Relaxed structures: amorphous As25Ge7Se68

A learned potential made each cell by melting and quenching, and DFT then relaxed it at 0 K.

A cell of the glass, with its volume free (As24Ge7Se66), relaxed in r2SCAN+rVV10:
97
Lattice="14.2944 0 0 0 14.2944 0 0 0 14.2944" pbc="T T T"
Ge 9.301 1.532 0.136
Se 6.494 8.215 0.06
Se 10.16 12.561 0.475
Se 7.513 2.955 0.706
Se 4.77 5.2 0.749
Se 10.024 9.44 0.83
Ge 12.096 6.53 0.987
As 1.121 13.506 1.009
Se 9.763 7.07 1.319
Se 13.619 11.92 1.257
Se 4.622 1.478 1.86
Se 13.614 8.098 1.854
Se 1.442 2.685 1.989
As 6.17 6.773 2.004
Se 10.722 1.016 2.05
Se 12.388 4.446 2.115
Se 14.272 0.857 2.351
As 6.91 1.578 2.637
As 8.517 10.057 2.607
Se 2.612 12.418 2.571
Se 9.222 12.38 2.626
As 10.109 4.692 2.854
Se 4.732 8.483 2.931
Se 2.013 5.99 3.191
Ge 3.763 14.275 3.481
Se 9.836 2.392 3.719
As 14.192 6.903 3.93
As 11.829 10.38 4.022
Se 6.767 3.429 4.19
As 4.397 3.869 4.323
As 3.364 7.421 4.576
Se 5.527 13.204 4.642
Se 9.631 9.676 4.715
Se 11.912 12.731 4.713
As 10.673 6.168 4.825
Se 2.275 1.113 5.017
Se 0.692 8.865 5.116
Se 14.153 12.791 5.334
Se 8.332 6.098 5.362
Se 4.834 5.838 5.657
Se 12.828 9.326 5.956
As 3.791 12.14 5.965
Se 3.941 2.314 6.144
Se 11.851 4.607 6.222
Se 5.245 10.199 6.454
As 9.951 3.223 6.778
Se 11.15 1.15 7.02
Se 0.966 4.61 7.006
As 8.088 7.695 7.199
Se 8.466 12.352 7.367
As 13.746 12.353 7.67
Se 10.406 7.897 7.774
Se 4.263 13.5 7.865
As 14.199 6.492 8.106
Se 1.375 10.912 8.18
As 2.872 4.839 8.482
Se 7.279 5.789 8.483
Se 0.524 0.052 8.609
As 8.258 0.058 8.662
Se 4.808 9.956 8.715
Se 8.583 10.655 9.017
Ge 2.323 12.885 9.092
Se 9.729 3.48 9.185
Se 1.987 7.014 9.216
Se 5.875 3.027 9.289
As 11.383 1.679 9.384
Se 13.072 5.3 9.948
Ge 6.475 11.263 9.907
As 10.386 7.305 10.142
Se 10.055 14.182 10.247
Se 2.117 3.389 10.267
Se 6.651 13.599 10.309
As 4.021 1.874 10.363
Se 13.833 8.742 10.663
Ge 7.055 6.466 10.752
Se 11.581 9.311 10.865
Se 4.737 6.733 11.164
Se 8.412 8.378 11.171
As 7.109 2.669 11.359
Se 2.764 12.854 11.436
As 3.393 10.532 11.655
Se 13.438 0.193 11.793
As 14.039 6.539 11.787
Se 5.794 10.627 12.098
Se 12.314 12.44 12.09
Se 7.99 4.818 12.159
Se 5.027 2.295 12.527
Se 10.666 2.686 12.863
Se 11.911 6.411 12.911
Se 13.95 3.372 13.164
Se 13.771 11.09 13.365
Ge 4.633 7.032 13.522
Se 8.488 13.725 13.602
As 12.591 1.438 13.685
Se 2.461 8.016 13.88
Se 1.733 2.666 13.957
Se 3.032 10.267 14.035

A cell of the glass, with its volume free (As26Ge7Se70), relaxed in r2SCAN+rVV10:
103
Lattice="14.5109 0 0 0 14.5109 0 0 0 14.5109" pbc="T T T"
Se 8.243 4.848 0.15
Se 13.687 12.858 0.328
Se 7.634 0.928 0.588
Se 5.324 1.173 0.653
Se 2.25 6.399 0.665
As 7.196 9.942 0.776
Se 10.803 3.159 1.116
Se 6.326 7.727 1.215
Se 1.453 9.927 1.253
As 14.112 3.906 1.444
As 14.332 8.159 1.624
Se 1.962 4.296 1.657
Se 10.029 6.833 2.191
Se 12.624 9.797 2.228
Se 0.095 1.687 2.291
Se 4.439 11.179 2.345
Se 5.732 4.537 2.415
As 5.504 14.368 2.676
As 3.151 9.185 2.778
Ge 10.938 4.757 2.85
Se 11.084 14.256 2.994
Se 9.508 10.074 3.275
Se 13.208 5.038 3.48
As 12.585 1.627 3.596
As 11.241 8.419 3.658
Se 3.262 14.461 3.667
As 4.426 5.475 3.977
Se 6.461 1.376 4.306
Se 9.67 3.527 4.57
Se 7.806 6.13 4.639
As 5.084 11.349 4.745
Se 7.368 12.306 4.697
Se 0.947 6.813 4.781
Se 6.015 9.139 4.945
Se 2.277 10.011 4.912
Ge 4.236 1.586 5.064
Se 3.11 3.678 5.066
As 8.217 10.164 5.33
Ge 11.537 13.723 5.259
Se 13.626 0.371 5.369
Se 11.691 11.437 5.809
Se 5.971 5.587 6.034
Se 9.303 7.024 6.086
As 2.574 7.932 6.154
Se 10.926 4.557 6.285
As 0.451 4.943 6.271
Se 10.124 0.402 6.775
Se 0.286 12.209 7.144
Se 3.943 0.89 7.297
Se 13.266 6.03 7.628
Se 7.097 3.032 7.663
As 6.896 8.024 7.913
Se 2.097 5.297 8.033
Se 1.239 8.818 7.992
Se 12.738 9.178 8.007
As 12.63 11.633 8.043
As 4.732 3.011 8.189
Se 3.827 11.578 8.195
Se 9.176 13.294 8.239
Se 6.932 13.904 8.203
Se 10.318 3.613 8.327
Se 10.33 9.213 8.279
As 12.449 2.336 8.482
Se 7.078 10.395 8.674
Se 4.684 7.896 8.876
As 0.555 6.805 9.144
Ge 1.677 12.162 9.071
As 7.427 1.419 9.474
As 10.275 7.105 9.492
Se 7.894 6.788 9.75
As 4.956 10.162 9.801
Se 1.785 14.359 9.984
Se 11.66 0.683 10.057
Se 13.663 3.576 10.19
Se 5.243 2.028 10.357
Se 0.732 10.832 10.796
As 4.226 5.445 11.262
Se 9.683 11.444 11.339
Se 2.8 7.457 11.54
Ge 12.231 2.363 11.625
Se 10.69 7.795 11.759
Ge 2.893 13.595 11.922
Se 5.269 13.765 11.898
Se 10.107 3.365 12.045
Se 2.459 3.921 12.032
As 8.786 9.262 12.063
Se 2.53 11.233 12.274
Se 11.82 11.456 12.258
Ge 1.594 5.94 12.917
Se 13.733 6.033 12.891
As 14.284 14.167 12.919
Se 5.868 10.287 13.288
Se 5.207 5.105 13.423
Se 10.434 0.033 13.611
Se 8.269 13.565 13.636
Se 13.21 1.707 13.668
As 7.026 6.676 13.654
Se 1.961 0.25 13.766
Se 13.466 8.179 13.848
As 10.51 4.896 13.88
Se 5.22 12.503 13.903
Se 9.389 9.355 14.363
As 11.336 12.433 14.434

A cell of the glass, with its volume free (As24Ge7Se66), relaxed in r2SCAN+rVV10:
97
Lattice="14.2885 0 0 0 14.2885 0 0 0 14.2885" pbc="T T T"
Se 2.804 5.569 0.023
Se 13.529 6.253 0.12
Se 6.658 6.021 0.18
Se 10.763 12.884 0.308
As 6.555 3.626 0.508
As 8.709 14.165 0.48
Ge 2.867 3.295 0.657
As 1.551 8.936 1.241
Se 3.096 10.832 1.314
Se 10.329 8.725 1.41
As 9.826 4.848 1.514
Se 0.75 2.659 1.582
Ge 7.98 9.223 1.73
Ge 13.627 4.593 1.837
Se 13.779 10.029 1.912
Se 3.102 14.247 1.927
Se 11.643 3.269 1.983
As 1.449 12.452 1.991
Se 4.738 3.098 2.092
Se 8.046 3.488 2.416
Se 7.717 11.435 2.545
Se 4.776 8.12 3.113
Se 7.133 7.543 3.18
Se 14.164 6.107 3.548
Se 10.112 6.156 3.532
Se 6.185 0.092 3.93
Se 10.208 0.325 4.149
As 4.267 11.405 4.202
As 3.834 13.867 4.214
Se 4.19 6.225 4.338
Se 8.729 11.215 4.668
As 10.889 12.371 4.818
Se 9.902 4.265 4.988
Se 2.01 11.148 5.045
As 12.007 1.646 5.082
Se 13.776 14.242 5.127
As 1.845 8.745 5.235
Se 2.25 2.745 5.262
As 13.732 4.791 5.548
Se 13.873 9.298 5.966
As 6.868 13.405 6.022
Se 7.903 4.498 6.154
As 4.968 7.074 6.448
Se 5.308 11.595 6.404
Ge 0.984 1.145 6.544
Se 11.95 6.094 6.534
Se 1.118 5.958 6.828
Ge 2.6 4.13 7.155
Se 10.591 12.445 7.217
Se 3.208 8.545 7.254
Se 2.599 13.921 7.343
As 9.444 0.326 7.358
Se 5.955 0.896 7.423
Se 11.303 1.866 7.419
Se 4.81 4.891 7.509
As 13.138 7.821 7.745
Se 10.977 8.933 7.708
Se 8.325 5.72 8.151
Se 14.203 2.319 8.34
Se 13.978 12.691 8.723
Se 2.037 3.005 9.164
Ge 6.647 14.193 9.457
Se 9.271 4.16 9.569
Se 2.729 11.289 9.608
Se 6.655 11.808 9.625
As 1.779 13.526 9.579
Se 11.573 4.882 9.681
Se 8.994 0.377 9.754
Ge 10.794 9.368 10.019
Se 14.053 9.592 10.13
Se 5.087 8.856 10.181
Se 4.814 0.919 10.582
Se 3.181 5.819 10.575
Se 8.603 8.688 10.62
Se 10.957 11.683 10.602
As 13.349 11.816 10.868
As 4.721 11.129 10.977
Se 1.043 6.531 11.129
Se 12.474 8.335 11.339
Se 12.373 0.452 11.537
Se 13.491 2.494 11.848
Se 11.933 4.28 11.907
As 4.383 7.389 12.001
Se 6.37 6.003 12.115
As 8.986 9.693 12.786
As 5.22 1.216 12.94
Se 7.54 13.138 12.907
As 0.811 5.043 13.034
Se 2.865 1.741 13.122
Se 1.035 9.329 13.196
Se 9.683 1.722 13.561
Se 10.018 7.694 13.609
As 11.856 0.657 13.915
Se 6.828 9.389 13.927
As 13.6 10.892 13.92
Se 5.402 13.272 13.897
Se 0.43 13.048 14.139

A cell of the glass, with its volume free (As26Ge7Se70), relaxed in r2SCAN+rVV10:
103
Lattice="14.5164 0 0 0 14.5164 0 0 0 14.5164" pbc="T T T"
Se 8.92 9.757 0.14
Se 12.819 8.927 0.402
Se 11.202 4.956 0.896
Se 13.074 2.526 1.288
Ge 10.992 10.197 1.256
Se 0.309 6.374 1.417
Se 5.059 0.688 1.522
As 5.042 9.47 1.536
Se 1.121 10.878 1.53
Se 11.474 12.517 1.501
Se 4.836 7.044 1.58
Se 0.201 1.008 1.981
As 7.102 14.044 2.149
Se 2.772 4.002 2.488
As 13.274 7.796 2.501
Se 7.532 4.847 2.619
Se 11.295 6.381 2.757
Se 8.472 1.38 2.851
As 8.701 8.173 2.996
Se 6.985 9.976 3.006
As 2.898 11.712 2.953
As 1.379 5.667 3.497
Se 10.499 9.696 3.53
As 6.636 2.802 3.606
As 1.387 2.351 3.65
Se 1.359 13.197 4.101
Se 14.298 4.015 4.287
Se 2.634 9.68 4.273
Se 6.337 13.108 4.299
Se 3.862 1.29 4.811
Ge 7.075 5.736 4.756
As 9.56 13.265 4.912
Se 11.877 14.134 4.901
Se 10.627 3.408 4.954
Se 5.021 6.97 4.99
Se 8.764 7.322 5.32
Se 13.378 11.11 5.526
Se 5.979 0.49 5.62
Se 6.996 3.651 5.87
As 6.078 8.932 5.918
As 2.689 14.01 5.925
Se 4.034 10.36 6.027
Ge 10.884 1.378 6.129
As 13.969 8.864 6.233
Se 9.406 11.204 6.284
Se 8.931 0.188 6.743
Se 0.8 0.735 6.785
Se 2.856 4.325 6.929
As 11.558 4.405 6.962
Ge 11.588 10.979 7.073
Se 2.441 7.691 7.165
Se 11.761 8.576 7.424
Se 12.106 2.268 7.94
Ge 2.073 2.354 8.01
Se 0.967 9.3 8.029
Se 5.936 8.235 8.301
As 1.567 5.772 8.365
Se 9.771 5.083 8.476
Se 4.019 1.204 8.802
Se 12.368 12.307 8.847
As 6.491 4.299 8.941
Se 7.434 11.531 8.909
Se 7.933 9.237 9
Se 8.639 3.151 9.217
Se 0.59 3.009 9.737
Se 3.997 10.825 9.883
Se 10.104 0.006 10.222
Se 4.938 2.88 10.186
Se 3.103 5.855 10.238
Se 11.451 8.627 10.17
As 10.561 12.18 10.497
Se 6.039 13.908 10.719
Se 6.605 5.756 10.858
Se 2.415 12.255 10.87
As 6.124 11.518 10.98
As 1.218 1.104 11.09
As 2.156 7.822 11.218
Se 13.413 9.037 11.2
Se 14.405 6.895 11.417
As 8.787 0.46 12.202
Se 13.698 0.866 12.306
As 9.644 6.653 12.291
Se 12.234 12.129 12.288
Se 11.813 4.001 12.371
Se 9.506 9.057 12.432
As 4.452 14.411 12.502
Se 2.549 2.235 12.746
As 7.005 4.237 12.738
As 2.684 11.194 13.027
Se 8.553 12.718 13.096
Se 1.166 4.119 13.199
As 11.877 6.16 13.444
Ge 13.648 2.919 13.506
Se 2.613 7.348 13.528
Se 4.793 12.251 13.623
As 5.004 6.92 13.698
Se 10.572 0.97 13.841
Se 5.992 1.128 13.92
Se 5.834 9.549 13.862
Ge 10.775 13.151 13.864
Se 4.999 4.383 13.995
Se 8.103 6.021 13.982
Se 1.074 12.463 14.321

A cell of the glass, with its volume free (As24Ge7Se66), relaxed in r2SCAN+rVV10:
97
Lattice="14.3198 0 0 0 14.3198 0 0 0 14.3198" pbc="T T T"
As 0.399 3.692 0.136
Se 0.834 9.554 0.284
As 11.773 1.484 0.665
As 13.22 8.114 0.655
As 2.535 13.169 0.794
As 4.236 11.393 0.872
Se 7.629 5.864 1.01
Se 1.572 5.44 1.072
Se 9.248 7.54 1.11
As 7.829 14.216 1.2
As 7.989 9.607 1.408
Se 12.501 13.642 1.504
Se 10.012 10.883 1.605
Se 8.1 2.24 1.677
Se 13.602 2.668 1.922
Se 14.282 6.892 2.47
As 4.504 5.287 2.571
Se 1.314 12.189 2.659
Se 5.219 12.298 2.892
Se 3.981 2.945 3.046
Se 6.848 5.518 3.26
Se 13.049 8.921 3.546
As 12.033 0.431 3.611
Se 7.757 9.161 3.806
Se 10.714 5.575 3.887
Se 9.749 14.126 3.903
As 8.705 1.983 4.009
Ge 3.2 12.01 4.112
Se 3.413 6.312 4.427
Se 6.59 0.954 4.603
Se 8.231 11.202 4.806
As 12.484 4.324 4.942
Ge 11.796 7.482 4.897
As 10.675 10.72 4.923
Se 13.189 13.104 4.98
Se 3.235 9.853 5.129
Se 4.23 2.995 5.364
As 2.334 4.424 5.553
Se 3.167 13.616 5.87
Se 13.176 6.183 6.331
Se 10.433 8.794 6.316
Se 11.134 2.926 6.483
Se 5.895 8.031 6.529
Se 11.552 12.361 6.495
Se 7.311 14.143 6.559
Se 1.453 12.592 7.116
As 6.055 10.396 7.175
As 13.167 1.957 7.32
Ge 2.534 10.47 7.325
Se 8.884 5.858 7.509
Se 0.883 8.816 7.699
Se 2.983 5.092 7.79
Se 6.689 6.463 8.069
Se 9.044 12.048 8.053
As 6.018 0.889 8.32
Se 7.371 2.895 8.725
Se 2.045 1.301 8.758
Se 13.597 3.87 8.765
Se 7.855 10.138 8.751
Se 12.295 0.367 8.937
Se 4.326 10.614 8.865
Se 10.006 1.113 9.111
Ge 1.614 3.648 9.078
As 10.403 6.528 9.324
Se 11.257 9.709 9.838
As 0.226 9.102 9.995
Se 0.1 11.543 10.076
As 9.11 13.398 10.087
Se 6.754 13.863 10.19
Se 10.557 4.339 10.456
As 12.095 11.824 10.632
Se 1.003 0.568 10.718
Se 8.754 7.508 10.74
Ge 6.615 3.305 10.957
Se 2.357 8.806 11.041
Se 4.686 1.941 11.236
Se 1.795 4.733 11.186
Se 5.822 5.543 11.319
Se 2.825 13.634 11.761
As 10.343 8.923 11.93
Se 8.562 10.531 12.321
Ge 3.341 3.463 12.442
As 12.942 3.815 12.52
As 9.395 4.859 12.511
Se 8.215 2.723 12.627
Se 12.668 1.409 12.753
Se 13.741 7.005 12.781
Se 12.236 11.426 13.036
As 1.685 7.794 13.12
Se 1.553 12.172 13.099
Se 4.825 5.071 13.402
Se 5.65 12.458 13.55
Se 9.342 14.075 13.578
Ge 9.985 11.8 13.74
Se 2.168 2.121 14.014
Se 11.243 4.558 14.09
Se 5.823 0.361 14.283

A cell of the glass, with its volume free (As26Ge7Se70), relaxed in r2SCAN+rVV10:
103
Lattice="14.4667 0 0 0 14.4667 0 0 0 14.4667" pbc="T T T"
As 5.449 5.935 0.272
Se 12.077 7.231 0.254
Se 5.067 8.251 0.863
Se 13.726 10.428 0.882
Se 9.675 14.44 1.643
As 3.967 14.003 1.753
Se 10.221 3.822 1.929
Se 13.112 1.63 2.01
Se 2.309 2.616 1.99
As 4.734 2.839 2.048
Se 0.891 6.111 1.979
As 8.511 2.053 2.072
As 1.643 8.378 2.111
Se 5.098 11.878 2.091
Se 3.97 7.941 2.919
Se 10.958 11.457 2.971
As 8.156 7.796 3.084
Se 13.089 14.03 3.099
As 3.079 11.109 3.201
Se 2.143 13.32 3.212
Se 5.309 0.862 3.268
Se 10.512 8.126 3.55
As 11.648 2.764 3.558
As 10.726 13.743 3.694
Se 5.253 4.397 3.795
Se 7.548 10.004 3.812
Se 12.598 4.931 4.076
Se 0.47 8.478 4.225
Se 0.145 10.78 4.625
As 9.847 10.172 4.672
Se 1.807 5.078 4.751
Se 7.418 6.601 5.109
As 9.409 5.258 5.289
Se 3.914 10.741 5.508
Ge 14.255 4.268 5.638
Se 0.003 1.889 5.843
Se 4.692 3.322 5.82
Se 8.088 3.323 5.941
Se 8.32 14.365 6.277
Ge 1.72 10.928 6.418
As 3.079 14.315 6.414
As 9.828 1.82 6.599
Se 3.892 6.995 6.551
As 3.015 4.764 6.792
Se 5.186 13.105 6.849
Se 11.686 12.979 7.178
Se 10.256 6.071 7.451
Se 1.369 12.98 7.554
Se 5.952 0.759 7.748
Se 12.281 8.935 7.668
Se 13.178 1.735 7.804
Se 13.748 5.205 7.799
Se 1.492 9.009 7.843
As 8.333 7.426 7.908
Se 8.788 10.903 7.94
Ge 11.11 10.906 8.218
As 9.481 13.456 8.205
Se 3.565 1.286 8.289
Se 6.787 5.679 8.499
As 5.152 7.407 8.579
Se 9.61 1.603 8.972
Se 14.34 3.31 9.084
Se 14.079 9.576 9.111
As 3.832 11.288 9.45
Se 4.004 4.054 9.922
Se 6.173 11.328 10.075
As 11.141 3.683 10.217
Se 8.949 8.278 10.166
Se 3.844 6.4 10.353
Se 11.632 11.313 10.539
Se 14.206 0.084 10.59
Se 8.837 4.301 10.767
Se 3.264 13.237 10.81
As 11.715 0.184 11.148
Se 3.5 9.481 11.09
Se 12.044 5.907 11.214
Ge 9.789 6.38 11.219
Se 6.194 1.327 11.365
As 9.395 11.2 11.372
Se 8.952 13.612 11.627
As 4.932 3.298 12.05
Se 0.542 11.107 12.057
Se 11.53 2.335 12.18
As 5.39 10.534 12.19
Ge 14.22 13.304 12.543
Se 6.585 6.61 12.679
Se 3.086 1.905 12.778
Se 0.681 7.825 12.922
Se 4.02 12.456 12.896
Se 12.007 13.554 13.298
As 13.117 9.116 13.397
Se 7.551 13.11 13.475
Se 14.416 3.988 13.589
Se 8.777 6.833 13.641
As 6.31 0.701 13.698
Se 3.28 5.631 13.729
Se 10.2 10.617 13.651
Se 8.063 2.334 14.167
Ge 2.203 3.529 14.256
Se 8.489 9.211 14.296
As 1.379 11.228 14.325
Ge 14.201 6.242 14.387
Se 1.081 13.648 14.457
